Relaxed crystal structures

Cs2BiInBr6 (Fm-3m), relaxed in r2SCAN+rVV10:
{"group": "Fm-3m", "cell": {"a": 11.667}, "sites": [["Cs", "8c", 0.25, 0.25, 0.25], ["Bi", "4a", 0, 0, 0], ["In", "4b", 0.5, 0.5, 0.5], ["Br", "24e", 0.2445, 0, 0]]}

Cs2InSnBr6 (P4/mmm), relaxed in r2SCAN+rVV10:
{"group": "P4/mmm", "cell": {"a": 8.091, "c": 11.507}, "sites": [["Cs", "4i", 0, 0.5, 0.2488], ["In", "1a", 0, 0, 0], ["In", "1c", 0.5, 0.5, 0], ["Sn", "1b", 0, 0, 0.5], ["Sn", "1d", 0.5, 0.5, 0.5], ["Br", "4j", 0.2354, 0.2354, 0], ["Br", "4k", 0.249, 0.249, 0.5], ["Br", "2g", 0, 0, 0.2433], ["Br", "2h", 0.5, 0.5, 0.2527]]}

Cs2In2IBr5 (I4), relaxed in r2SCAN+rVV10:
{"group": "I4", "cell": {"a": 7.976, "c": 11.956}, "sites": [["Cs", "4b", 0, 0.5, 0.25], ["In", "2a", 0, 0, -0.0029], ["In", "2a", 0, 0, 0.5132], ["I", "2a", 0, 0, 0.2421], ["Br", "2a", 0, 0, 0.7704], ["Br", "8c", 0.1808, 0.2859, 0.9983]]}

Cs2In2Br5Cl (I4mm), relaxed in r2SCAN+rVV10:
{"group": "I4mm", "cell": {"a": 8.064, "c": 11.14}, "sites": [["Cs", "4b", 0, 0.5, 0.245], ["In", "2a", 0, 0, -0.0023], ["In", "2a", 0, 0, 0.4851], ["Cl", "2a", 0, 0, 0.2256], ["Br", "2a", 0, 0, 0.7567], ["Br", "8c", 0.236, 0.236, 0.9977]]}
